Relaxed surfaces of Zn7Ga24O4N26 (Imm2)

Miller indices refer to the conventional cell with roughly a = 3.2 Å, b = 31.2 Å, c = 15.7 Å. A slab's termination, or an adsorbate's site, needn't be the most stable one. Unless it was free, the lattice is the bulk crystal's, which may come from another functional.

A (010) slab (48 Ga, 52 N, 8 O and 14 Zn atoms), relaxed in r2SCAN:
122
Lattice="6.4324 0 0 0 15.6614 0 0 0 29.5768" pbc="T T F"
Zn 1.608 4.451 7.562
N 0.089 4.458 8.724
N 3.128 4.458 8.723
O 0.005 9.686 8.969
O 3.212 9.685 8.967
O 0.001 14.879 8.965
O 3.215 14.88 8.961
Zn 3.219 2.533 9.099
Zn 6.43 2.532 9.1
Zn 0.006 7.76 9.13
Zn 3.211 7.76 9.129
Zn 0 12.958 9.132
Zn 3.217 12.96 9.126
Ga 4.824 5.079 9.505
N 4.824 6.971 9.728
N 1.609 1.723 9.77
N 4.824 1.729 9.751
N 1.609 7.006 9.81
Ga 1.609 10.309 9.774
Ga 4.824 10.303 9.766
N 1.61 12.191 9.78
N 4.823 12.186 9.775
Ga 1.609 15.508 9.765
Ga 4.824 15.513 9.757
Ga 1.609 5.118 9.888
N 4.824 4.374 11.454
Ga 1.609 2.371 11.597
Ga 4.823 2.4 11.57
N 1.609 4.343 11.629
Ga 1.609 7.643 11.637
Ga 4.824 7.601 11.581
N 1.609 9.598 11.603
N 4.823 9.573 11.585
Ga 1.611 12.834 11.622
Ga 4.822 12.835 11.616
N 1.609 14.795 11.594
N 4.823 14.795 11.586
N 3.224 1.747 12.502
N 6.425 1.748 12.499
Ga 3.25 5.004 12.467
Ga 6.399 5.003 12.465
N 3.223 6.968 12.508
N 6.425 6.967 12.505
Ga 3.223 10.228 12.508
Ga 6.426 10.226 12.503
N 3.219 12.189 12.533
N 6.43 12.187 12.518
Ga 3.22 15.442 12.498
Ga 6.429 15.445 12.491
Ga 3.22 2.394 14.333
Ga 6.429 2.394 14.329
N 3.229 4.358 14.309
N 6.42 4.358 14.307
Ga 3.221 7.616 14.344
Ga 6.427 7.614 14.341
N 3.218 9.58 14.345
N 6.431 9.576 14.337
Ga 6.432 12.837 14.348
N 3.217 14.798 14.341
N 6.432 14.799 14.33
Ga 3.217 12.836 14.373
N 1.606 1.749 15.232
N 4.826 1.746 15.239
Ga 1.607 5.005 15.204
Ga 4.825 5.006 15.229
N 1.607 6.968 15.236
N 4.825 6.968 15.247
Ga 1.604 10.224 15.244
Ga 4.828 10.225 15.248
Ga 1.603 15.446 15.233
Ga 4.83 15.445 15.236
N 1.596 12.189 15.268
N 4.837 12.189 15.27
N 1.605 4.359 17.043
Ga 1.602 2.397 17.069
Ga 4.831 2.395 17.074
N 4.827 4.356 17.059
Ga 1.604 7.612 17.079
Ga 4.828 7.614 17.086
N 1.6 9.578 17.075
N 4.832 9.579 17.078
Ga 1.574 12.834 17.11
Ga 4.858 12.834 17.112
N 1.601 14.798 17.069
N 4.831 14.798 17.072
N 3.216 12.174 17.948
Ga 3.216 15.474 17.94
N 0.001 1.743 17.992
N 3.215 1.767 17.974
Ga 0.002 5.004 17.961
Ga 3.214 5.003 17.955
N 0.001 6.964 17.991
N 3.215 6.964 17.983
Ga 0.001 10.231 18.007
Ga 3.215 10.201 17.98
Ga 0 15.431 17.996
N 0.001 12.205 18.122
Ga 3.216 12.949 19.688
Ga 0.001 2.472 19.811
Ga 3.215 2.478 19.803
N 0.002 4.355 19.801
N 3.215 4.36 19.797
Ga 0.001 7.682 19.819
Ga 3.215 7.678 19.812
N 0 9.559 19.826
N 3.216 9.554 19.807
N 0 14.802 19.849
N 3.216 14.836 19.766
Ga 0 12.91 20.072
Zn 4.825 5.128 20.445
Zn 1.613 15.591 20.448
Zn 4.818 15.591 20.447
Zn 1.608 5.129 20.45
Zn 1.605 10.364 20.478
Zn 4.827 10.363 20.477
O 1.613 1.854 20.61
O 4.82 1.855 20.608
O 1.609 7.049 20.615
O 4.824 7.048 20.612
N 1.697 12.289 20.853
N 4.735 12.289 20.852
Zn 3.216 12.282 22.015

A (010) slab (24 Ga, 26 N, 4 O and 7 Zn atoms), relaxed in r2SCAN with the first 24 atoms held:
61
Lattice="3.2162 0 0 0 15.6614 0 0 0 27.7681" pbc="T T F"
Ga 0 2.361 12.527
N 0 4.325 12.494
Ga 0 7.58 12.525
N 0 9.543 12.529
N 0 14.764 12.536
Ga 0 12.802 12.556
N 1.608 1.713 13.431
Ga 1.608 4.971 13.404
N 1.608 6.933 13.424
Ga 1.608 10.191 13.433
Ga 1.608 15.411 13.435
N 1.608 12.155 13.465
N 1.608 4.322 15.24
Ga 1.608 2.36 15.266
Ga 1.608 7.578 15.265
N 1.608 9.544 15.263
Ga 1.608 12.8 15.31
N 1.608 14.764 15.273
Ga 0 4.969 16.147
N 0 1.719 16.178
N 0 6.929 16.167
Ga 0 10.185 16.174
N 0 12.158 16.236
Ga 0 15.417 16.172
N 0 4.383 7.079
O 0 9.643 7.155
O 0 14.83 7.167
Zn 0 2.522 7.261
Zn 0 7.713 7.291
Zn 0 12.911 7.314
Ga 1.608 5.036 7.841
N 1.608 1.679 7.949
N 1.608 6.954 7.956
Ga 1.608 10.258 7.958
N 1.608 12.144 7.971
Ga 1.608 15.46 7.958
Ga 1.608 2.367 9.776
N 1.608 4.328 9.758
Ga 1.608 7.58 9.792
N 1.608 9.549 9.784
Ga 1.608 12.795 9.813
N 1.608 14.755 9.789
Ga 0 4.969 10.643
N 0 1.711 10.692
N 0 6.937 10.692
Ga 0 10.188 10.692
N 0 12.152 10.72
Ga 0 15.41 10.691
Ga 0 2.442 17.998
N 0 4.325 17.992
Ga 0 7.641 17.994
N 0 9.522 18.008
N 0 14.777 18.017
Ga 0 12.866 18.073
Zn 1.608 5.096 18.642
Zn 1.608 10.323 18.688
Zn 1.608 15.561 18.657
O 1.608 1.822 18.799
O 1.608 7.017 18.795
N 1.608 12.242 18.994
Zn 1.608 12.885 20.774
